Relaxed surfaces of CaSi2B2O8 (P-1)

Miller indices refer to the conventional cell with roughly a = 5.6 Å, b = 5.7 Å, c = 7.0 Å, alpha = 104.4°, beta = 90.9°, gamma = 95.8°. A slab's termination, or an adsorbate's site, needn't be the most stable one. Unless it was free, the lattice is the bulk crystal's, which may come from another functional.

A (100) slab (8 B, 4 Ca, 32 O and 8 Si atoms), relaxed in r2SCAN+rVV10:
52
Lattice="5.6661 0 0 -1.7244 6.7693 0 0 0 26.0906" pbc="T T F"
O 1.058 0.12 7.277
O 4.245 4.035 7.686
Si -0.645 5.458 8.024
B 1.654 1.094 8.069
O 1.201 2.368 8.061
O 0.791 4.744 8.077
Si -0.201 3.151 8.497
O 4.705 1.712 8.935
O 2.569 0.681 9.03
O -1.243 5.781 9.564
B 3.601 1.454 9.805
Ca 2.131 5.124 9.807
O -0.162 3.683 10.097
O 2.929 2.595 10.412
B -0.692 4.911 10.644
Ca 0.739 1.346 10.739
O 4.133 0.502 10.923
O 0.326 5.666 11.351
O 3.839 4.696 11.633
Si 3.054 3.145 12
O 1.524 3.762 11.987
O 4.609 2.35 12.384
B 0.91 4.937 12.433
Si 4.026 0.72 12.632
O 2.387 1.405 12.601
O 0.206 0.21 12.975
O 2.049 5.851 13.115
O -0.132 4.656 13.49
Si 3.895 5.341 13.459
B 1.345 1.124 13.657
O 3.312 3.711 13.706
O 0.731 2.299 14.103
Si 4.867 2.917 14.091
O 4.081 1.365 14.457
O 1.929 0.396 14.739
O 3.788 5.559 15.167
B 2.947 1.151 15.446
Ca 1.516 4.715 15.352
O -0.674 3.466 15.678
O 2.417 2.379 15.993
Ca 0.124 0.938 16.283
B 4.32 4.607 16.286
O 3.498 0.28 16.527
O -0.314 5.381 17.061
O 3.216 4.349 17.156
Si 2.456 2.91 17.594
O 1.464 1.317 18.014
O 1.054 3.694 18.03
B 0.601 4.967 18.021
Si 2.9 0.603 18.067
O 3.676 2.026 18.404
O 1.197 5.941 18.814

A (1-10) slab (12 B, 6 Ca, 48 O and 12 Si atoms), relaxed in r2SCAN+rVV10:
78
Lattice="6.9855 0 0 1.4886 7.4331 0 0 0 26.2423" pbc="T T F"
O 1.443 2.192 7.447
B 1.88 0.875 7.743
B 2.18 3.343 7.785
O 6.628 6.277 7.845
Ca 5.842 1.417 7.935
O 5.899 3.804 7.854
O 1.588 4.589 7.936
O 3.204 0.628 7.971
O 2.379 7.399 7.968
O 3.477 3.161 8.098
O 4.055 5.651 8.215
Si 7.023 4.776 8.642
Si 5.36 6.725 8.857
Si 4.596 4.136 8.985
Si 2.701 6.134 9.184
O 5.73 5.292 9.793
O 4.752 0.329 9.852
O 7.437 3.602 9.923
O 8.195 6.286 9.948
O 6.894 1.295 10.003
O 5.087 2.851 9.97
O 3.23 4.609 10.121
O 3.743 7.108 10.175
Ca 2.856 2.035 10.288
B 6.077 0.177 10.411
B 6.464 2.624 10.427
B 3.286 4.571 11.67
B 3.728 6.968 11.666
O 6.02 0.133 11.938
Ca 7.281 5.047 11.919
O 6.512 2.601 11.963
O 2.314 3.533 12.093
O 2.865 5.906 12.092
O 1.648 0.971 12.202
O 4.599 4.311 12.186
O 5.021 6.847 12.204
O 4.018 1.856 12.356
Si 7.105 1.102 12.953
Si 5.179 3.054 13.083
Si 4.514 0.344 13.16
Si 2.588 2.296 13.289
O 5.675 1.542 13.886
O 1.06 2.427 14.04
O 6.16 3.985 14.038
O 6.583 6.52 14.057
O 1.881 7.298 14.15
O 1.331 4.925 14.15
O 3.181 0.797 14.28
O 3.673 3.265 14.304
Ca 3.901 5.784 14.323
B 7.454 3.863 14.577
B 7.895 6.26 14.573
B 3.229 0.774 15.815
B 3.616 3.221 15.832
Ca 6.837 1.363 15.954
O 7.439 3.723 16.068
O 7.951 6.222 16.121
O 2.799 2.103 16.239
O 4.606 0.547 16.273
O 2.986 4.546 16.294
O 3.744 7.229 16.32
O 4.941 3.069 16.39
O 5.451 5.539 16.449
Si 1.495 4.697 17.058
Si 6.585 6.695 17.258
Si 5.822 4.107 17.385
Si 4.159 6.056 17.6
O 7.126 5.18 18.028
O 6.216 0.237 18.144
Ca 3.851 1.982 18.307
O 6.489 2.771 18.272
O 1.817 3.433 18.274
O 2.608 6.242 18.306
O 4.553 4.554 18.397
O 5.282 7.027 18.388
B 0.528 0.055 18.458
B 0.828 2.524 18.5
O 1.264 1.207 18.796

A (2-10) slab (16 B, 8 Ca, 64 O and 16 Si atoms), relaxed in r2SCAN+rVV10 with the first 42 atoms held:
104
Lattice="6.9855 0 0 2.8872 11.7929 0 0 0 26.6969" pbc="T T F"
Si 4.515 2.527 11.245
O 3.658 5.643 11.286
O 8.05 4.762 11.351
B 7.444 6.306 11.365
O 5.671 3.891 11.533
O 6.001 10.728 11.565
O 3.707 9.97 11.727
O 7.907 9.052 11.96
O 3.184 3.315 12.13
O 7.384 2.398 12.363
O 5.09 1.64 12.525
O 5.42 8.477 12.557
B 3.647 6.062 12.725
O 3.041 7.606 12.738
O 7.433 6.725 12.804
Si 6.577 9.841 12.845
Ca 2.415 0.996 12.951
B 6.397 1.595 13.12
O 6.832 0.19 13.209
O 4.933 6.135 13.286
Si 3.981 9.193 13.251
Si 8.509 8.007 13.446
O 7.557 11.065 13.41
O 2.771 5.217 13.488
B 3.206 3.812 13.577
Ca 7.188 4.411 13.746
Si 5.914 7.359 13.852
O 5.057 10.475 13.893
O 2.463 9.594 13.959
B 8.843 11.138 13.972
O 7.07 8.723 14.14
O 4.513 3.767 14.172
O 2.219 3.009 14.334
O 6.419 2.092 14.567
O 4.583 8.148 14.737
O 1.797 7.23 14.97
O 6.489 6.472 15.132
O 3.932 1.516 15.164
O 1.553 0.645 15.346
B 5.046 10.894 15.332
O 8.832 11.557 15.411
Si 5.088 2.88 15.452
O 2.78 9.427 7.284
O 7.522 8.014 7.487
B 3.612 8.368 7.555
O 3.042 7.104 7.77
O 4.945 8.538 7.762
Si 8.312 9.255 8.029
O 7.093 10.415 8.09
Ca 7.265 6.173 8.538
B 3.37 6.007 8.555
Si 5.877 9.506 8.716
O 4.679 5.904 8.927
O 2.367 5.234 9.081
O 6.536 4.159 9.388
O 4.694 10.227 9.555
O 8.78 9.255 9.66
O 6.498 8.595 9.94
O 3.993 3.67 9.954
O 1.584 2.707 10.122
Si 5.257 4.908 10.216
O 5.894 1.874 10.268
B 2.125 1.432 10.396
B 7.851 8.511 10.517
O 3.444 1.319 10.648
O 8.289 7.137 10.58
Ca 4.203 7.905 10.554
O 1.316 0.374 10.739
Si 6.976 3.08 10.723
Si 2.583 4.37 10.658
O 6.132 6.236 10.815
B 4.714 10.745 10.911
Ca 8.743 11.494 11.052
Ca 3.748 5.706 15.645
B 7.776 6.455 15.786
O 6.358 10.964 15.882
Si 7.02 1.037 16.039
Si 2.627 2.327 15.974
O 6.159 4.088 16.049
O 1.301 5.033 15.958
Ca 8.288 9.295 16.143
O 4.202 10.063 16.117
B 4.64 8.689 16.18
B 7.478 3.975 16.301
O 3.709 3.533 16.429
Si 4.346 0.499 16.481
O 1.033 2.7 16.575
O 5.61 1.737 16.743
O 5.992 8.605 16.756
O 3.71 7.945 17.037
O 7.797 6.973 17.142
O 3.067 1.248 17.309
O 0.25 0.173 17.616
O 7.811 11.296 17.77
Si 6.613 7.694 17.981
B 9.12 11.193 18.142
Ca 5.225 11.027 18.159
O 5.398 6.785 18.607
Si 4.179 7.945 18.667
O 7.545 8.662 18.935
O 9.449 10.096 18.927
B 8.878 8.832 19.141
O 4.968 9.186 19.21
O 2.724 7.773 19.412

A (1-20) slab (20 B, 10 Ca, 80 O and 20 Si atoms), relaxed in r2SCAN+rVV10:
130
Lattice="6.9855 0 0 1.5784 11.9919 0 0 0 27.4985" pbc="T T F"
O 6.134 2.793 7.277
O 2.936 3.769 7.648
O 2.082 9.024 7.666
O 6.811 10.071 7.671
O 6.92 5.004 8.004
B 2.173 0.352 8.13
B 6.374 3.736 8.121
O 5.061 11.929 8.13
O 1.864 1.672 8.244
O 4.461 9.436 8.211
O 2.718 11.45 8.205
B 2.863 2.716 8.393
Ca 2.448 5.681 8.422
O 5.207 6.65 8.427
Si 7.64 8.858 8.418
Ca 6.05 0.979 8.471
O 7.574 7.192 8.546
B 6.534 6.128 8.78
Si 5.669 10.508 8.769
Si 2.896 9.88 8.863
Si 4.829 7.982 9.227
O 3.702 2.376 9.475
O 3.214 8.066 9.534
O 6.15 3.369 9.571
O 6.168 8.831 9.651
O 1.382 9.809 9.797
O 6.462 11.274 10.013
O 1.692 4.238 10.196
O 6.558 5.739 10.318
O 3.811 10.48 10.298
O 4.089 4.829 10.442
B 7.712 10.956 10.65
O 6.972 0.147 10.65
Si 4.624 3.127 10.671
Si 7.2 3.945 10.838
B 3.211 7.604 10.931
Ca 2.485 0.902 11.042
O 2.308 6.528 10.993
O 4.674 7.217 10.991
O 5.193 1.651 11.183
O 0.524 2.336 11.448
B 6.502 1.239 11.521
Si 2.623 4.91 11.489
Si 5.263 5.681 11.549
Ca 7.408 8.006 11.48
B 3.798 9.919 11.642
O 5.779 4.026 11.83
O 2.939 8.728 11.778
O 3.286 3.169 11.884
O 5.091 9.581 12.135
O 7.601 10.399 12.077
O 1.136 4.827 12.436
O 3.218 11.07 12.641
O 3.823 5.525 12.74
O 6.237 6.31 12.773
O 6.531 0.681 12.961
O 5.597 11.859 13.071
B 3.313 2.648 13.302
B 7.518 5.948 13.328
Si 6.075 10.18 13.336
O 2.327 1.536 13.386
O 1.393 7.111 13.376
Si 1.695 10.935 13.413
Ca 4.016 7.923 13.728
O 6.661 8.68 13.733
O 4.61 2.22 13.766
Ca 7.255 2.978 13.771
O 2.893 3.79 14.122
O 1.959 9.364 14.113
Si 4.17 11.957 14.085
Si 5.196 0.72 14.162
B 3.754 4.952 14.17
B 7.959 8.253 14.197
O 7.252 11.033 14.428
O 4.74 10.22 14.538
O 5.035 4.591 14.726
O 7.449 5.376 14.759
O 2.646 11.822 14.858
O 3.15 6.073 15.063
O 3.67 0.501 15.422
O 6.18 1.32 15.363
O 7.985 7.731 15.615
O 1.347 2.172 15.72
O 5.492 6.874 15.668
B 0.487 0.981 15.856
Si 6.008 5.219 15.95
Ca 3.863 2.895 16.018
Si 1.663 5.99 16.01
B 4.77 9.661 15.978
O 3.761 8.564 16.05
O 6.078 9.249 16.315
O 6.598 3.684 16.507
O 1.978 4.372 16.505
Ca 1.801 9.998 16.456
B 1.075 3.296 16.567
Si 4.071 6.955 16.66
Si 6.648 7.774 16.828
O 4.299 10.753 16.848
B 5.138 11.937 16.849
O 7.183 6.072 17.057
O 0.475 0.421 17.2
O 4.713 5.162 17.181
O 2.594 6.662 17.303
O 6.388 11.618 17.485
O 2.904 1.091 17.702
O 5.103 2.069 17.847
O 5.121 7.532 17.927
O 1.072 2.834 17.964
O 7.569 8.524 18.024
Si 6.442 2.918 18.272
Si 1.39 1.021 18.636
Si 5.602 0.393 18.729
B 4.737 4.772 18.718
O 3.697 3.708 18.952
Ca 5.222 9.921 19.028
Si 3.631 2.042 19.081
O 6.065 4.25 19.072
Ca 1.838 5.219 19.077
B 1.423 8.185 19.106
O 6.81 1.464 19.288
O 2.422 9.228 19.254
O 3.146 11.442 19.294
B 4.898 7.165 19.378
B 2.113 10.548 19.369
O 7.789 10.964 19.369
O 4.351 5.897 19.495
O 4.46 0.829 19.828
O 2.204 1.876 19.833
O 1.35 7.132 19.85
O 5.137 8.107 20.222

A (001) slab (8 B, 4 Ca, 32 O and 8 Si atoms), relaxed in r2SCAN+rVV10:
52
Lattice="5.6333 0 0 -0.5656 5.6378 0 0 0 29.6753" pbc="T T F"
O 0.147 3.084 8.77
O 1.837 4.97 8.768
O 4.139 1.175 8.851
Si 1.742 3.345 9.259
B 3.055 0.478 9.533
B 4.727 2.315 9.535
O 1.904 1.538 9.796
O 3.549 3.37 9.782
Ca -0.391 5.318 9.827
O 5.272 1.877 10.822
O 2.985 5.609 10.809
O 1.382 3.689 10.869
Si 3.029 4.063 11.421
Si 1.16 2.025 11.494
O 4.551 4.208 12.049
O 1.191 0.477 12.122
O 2.77 2.428 12.162
O 0.605 2.712 13.078
O 2.281 4.619 13.115
Ca 4.586 0.779 13.308
B 5.098 3.701 13.287
B 1.102 5.526 13.324
Si 2.362 2.956 13.779
O 0.058 4.829 14.018
O 4.066 3.022 14.107
O 2.217 1.108 14.266
O 1.839 3.191 15.409
O -0.01 1.276 15.569
O 3.433 5.108 15.657
Si 1.694 1.343 15.896
B 4.592 0.597 16.389
Ca 5.103 3.52 16.367
B 2.389 4.41 16.351
O 3.451 1.586 16.597
O 1.21 5.318 16.561
O 1.287 1.87 17.513
O 5.139 0.091 17.627
O 2.865 3.822 17.554
Si 2.896 2.274 18.181
Si 1.028 0.236 18.254
O 2.674 0.61 18.806
O 4.417 2.422 18.854
O 0.505 4.328 18.866
Ca 3.881 4.619 19.848
O 0.508 0.929 19.894
O 2.152 2.761 19.879
B 4.963 1.983 20.141
B 1.001 3.821 20.143
Si 2.315 0.954 20.417
O -0.083 3.124 20.824
O 3.91 1.215 20.905
O 1.654 4.966 20.907

A (1-10) slab (20 B, 10 Ca, 80 O and 20 Si atoms), relaxed in r2SCAN+rVV10 with the first 52 atoms held:
130
Lattice="6.9855 0 0 1.4886 7.4331 0 0 0 34.516" pbc="T T F"
Si 4.515 0.36 13.158
Si 2.583 2.288 13.238
O 5.671 1.537 13.906
O 1.065 2.416 14.041
O 6.159 3.986 14.044
O 6.579 6.514 14.045
O 1.335 4.916 14.177
Ca 3.904 5.761 14.218
O 1.887 7.281 14.159
O 3.184 0.788 14.263
O 3.658 3.264 14.289
B 7.444 3.857 14.596
B 7.885 6.263 14.587
B 3.206 0.745 15.792
B 3.647 3.151 15.784
O 7.433 3.745 16.09
O 7.907 6.22 16.116
Ca 7.188 1.247 16.161
O 2.771 2.093 16.202
O 3.707 7.161 16.22
O 4.513 0.495 16.334
O 4.933 3.023 16.335
O 3.041 4.593 16.338
O 5.42 5.472 16.473
Si 1.523 4.72 17.141
Si 6.577 6.648 17.222
Si 5.914 3.971 17.294
Si 3.981 5.899 17.375
O 7.07 5.147 18.043
O 6.069 0.163 18.181
O 6.489 2.691 18.182
O 2.463 6.026 18.178
O 1.245 1.093 18.314
O 1.797 3.458 18.296
Ca 3.814 1.939 18.355
O 4.583 4.399 18.4
O 5.057 6.874 18.426
B 0.369 0.035 18.732
B 0.81 2.441 18.724
B 4.605 4.356 19.929
B 5.046 6.762 19.92
O 1.847 7.355 20.227
O 0.832 2.398 20.253
Ca 1.601 4.858 20.298
O 4.169 5.703 20.339
O 3.617 3.338 20.357
O 2.952 0.77 20.475
O 5.911 4.105 20.471
O 6.332 6.633 20.472
O 5.331 1.649 20.61
Si 1.433 0.898 21.278
Si 6.487 2.825 21.358
O 1.456 2.225 7.463
B 1.889 0.901 7.745
B 2.202 3.374 7.79
Ca 5.858 1.442 7.944
O 5.931 3.834 7.863
O 6.64 6.305 7.852
O 3.212 0.656 7.979
O 1.617 4.625 7.961
O 2.389 7.422 7.957
O 3.502 3.188 8.08
O 4.073 5.673 8.209
Si 7.043 4.811 8.669
Si 5.369 6.748 8.86
Si 4.62 4.158 8.981
Si 2.703 6.14 9.162
O 5.738 5.316 9.801
O 4.759 0.35 9.86
O 7.449 3.623 9.936
O 8.199 6.294 9.938
O 6.905 1.31 10.009
O 5.1 2.869 9.966
O 3.248 4.617 10.111
O 3.742 7.122 10.164
Ca 2.873 2.044 10.265
B 6.086 0.195 10.422
B 6.476 2.64 10.437
B 3.294 4.575 11.649
B 3.731 6.978 11.647
O 6.03 0.142 11.942
Ca 7.289 5.061 11.943
O 6.513 2.614 11.97
O 2.316 3.54 12.071
O 2.866 5.913 12.07
O 1.647 0.983 12.206
O 4.598 4.316 12.194
O 5.022 6.857 12.192
O 4.026 1.861 12.34
Si 7.106 1.107 13
Si 5.19 3.047 13.086
Si 5.812 0.139 21.43
Si 3.896 2.079 21.516
O 6.976 1.325 22.176
O 2.37 2.203 22.31
O 7.468 3.762 22.324
O 7.893 6.303 22.322
O 2.639 4.706 22.446
O 3.189 7.079 22.445
O 4.488 0.572 22.546
O 4.971 3.044 22.573
Ca 5.201 5.558 22.573
B 1.773 3.641 22.869
B 2.211 6.044 22.867
B 4.526 0.546 24.079
B 4.916 2.991 24.094
Ca 1.143 1.142 24.251
O 1.762 3.497 24.352
O 2.257 6.002 24.405
O 4.097 1.876 24.507
O 5.901 0.317 24.55
O 4.291 4.325 24.578
O 5.042 6.996 24.58
O 6.243 2.836 24.656
O 6.752 5.303 24.715
Si 2.802 4.479 25.354
Si 7.871 6.461 25.535
Si 7.122 3.871 25.656
Si 5.447 5.808 25.847
O 1.431 4.946 26.307
O 2.002 7.431 26.436
O 0.804 2.53 26.537
Ca 5.143 1.744 26.572
O 3.115 3.197 26.559
O 3.888 5.994 26.555
O 5.85 4.314 26.664
O 6.56 6.785 26.653
B 3.303 7.245 26.726
B 2.127 2.284 26.77
O 2.561 0.961 27.053
